Relaxed structures: I4/mmm In(001) on Fd-3m Bi2Ru2O7(100)

5 cells of In(001) on 1 of Bi2Ru2O7(100), with [2-10] along [011]; the film is strained by −1.8% and −1.8% in the plane and +4.2% along its normal. The learned potential PET-MAD placed the film on the substrate, for up to three pairs of terminations. DFT then relaxed up to 6 Å on each side of the interface, with the rest of the substrate held and the rest of the film rigid, and the same atoms of each slab alone.

The interface (Bi10In25O35Ru10), relaxed in r2SCAN+rVV10:
80
Lattice="7.2593 0 0 0 7.2593 0 0 0 38.4" pbc="T T F"
Bi 3.627 1.239 7.161
Ru 7.256 5.698 7.381
O 3.633 3.268 7.649
O 0.001 3.842 7.748
O 1.637 1.465 8.19
O 5.625 1.46 8.19
O 1.572 5.961 8.217
O 5.676 5.96 8.207
O 3.63 0.117 8.972
Bi 1.819 3.443 9.109
Bi 5.441 3.436 9.104
Ru 1.823 0.017 9.624
Ru 5.439 0.013 9.621
O 0 7.242 10.366
O 0.003 3.594 10.549
O 2.109 1.552 10.807
O 5.155 1.553 10.807
O 2.139 5.89 10.915
O 5.121 5.892 10.913
O 3.63 3.64 11.469
Bi 0 1.887 12.033
Bi 0.002 5.422 11.985
Ru 3.632 1.873 12.081
Ru 3.632 5.422 12.071
O 3.63 0 12.876
O 0 0 13.351
O 2.15 2.15 13.351
O 5.109 2.15 13.351
O 2.15 5.109 13.351
O 5.109 5.109 13.351
O 0 3.63 13.825
Bi 1.835 0.043 14.63
Ru 1.841 3.647 14.617
Ru 5.414 3.622 14.641
Bi 5.414 7.23 14.613
O 3.635 3.637 15.226
O 5.926 2.224 15.836
O 1.519 2.128 15.915
O 1.458 5.092 15.857
O 5.808 5.136 15.86
O 3.643 0.091 16.146
O 0 7.257 16.368
Ru 7.241 1.815 17.116
Ru 0.026 5.437 17.087
Bi 3.648 5.501 17.407
Bi 3.377 1.786 17.537
O 7.181 3.631 17.828
O 1.399 1.364 18.436
O 1.513 5.678 18.409
O 5.81 5.66 18.503
O 5.768 1.665 18.567
O 3.55 7.238 18.867
O 3.777 3.804 19.169
Bi 5.891 3.651 19.603
In 6.241 0.024 19.828
Ru 1.715 7.181 19.895
In 2.022 4.498 20.208
In 1.498 2.055 21.507
In 3.883 7.248 21.486
In 0.71 6.325 22.279
In 4.009 2.641 23.409
In 5.374 5.302 23.459
In 6.643 1.356 23.827
In 1.14 3.852 23.924
In 2.872 7.026 24.395
In 0.684 0.526 26.624
In 3.587 1.978 26.624
In 6.491 3.43 26.624
In 2.135 4.882 26.624
In 5.039 6.333 26.624
In 5.766 1.245 29.037
In 1.41 2.697 29.037
In 4.314 4.149 29.037
In 7.217 5.6 29.037
In 2.862 7.052 29.037
In 0.684 0.524 31.46
In 3.588 1.976 31.46
In 6.492 3.428 31.46
In 2.136 4.88 31.46
In 5.04 6.331 31.46

The strained slab of I4/mmm In(001) alone (In25), relaxed in r2SCAN+rVV10:
25
Lattice="7.2593 0 0 0 7.2593 0 0 0 23.04" pbc="T T F"
In 0.946 0.564 6.418
In 3.85 2.016 6.418
In 6.753 3.468 6.418
In 2.398 4.919 6.418
In 5.302 6.371 6.418
In 6.028 1.289 8.925
In 1.672 2.741 8.925
In 4.576 4.193 8.925
In 0.22 5.645 8.925
In 3.124 7.096 8.925
In 0.947 0.566 11.519
In 3.851 2.017 11.519
In 6.754 3.469 11.519
In 2.399 4.921 11.519
In 5.302 6.373 11.519
In 6.029 1.284 13.932
In 1.673 2.736 13.932
In 4.577 4.188 13.932
In 0.221 5.64 13.932
In 3.125 7.092 13.932
In 0.947 0.564 16.355
In 3.851 2.015 16.355
In 6.755 3.467 16.355
In 2.399 4.919 16.355
In 5.303 6.371 16.355
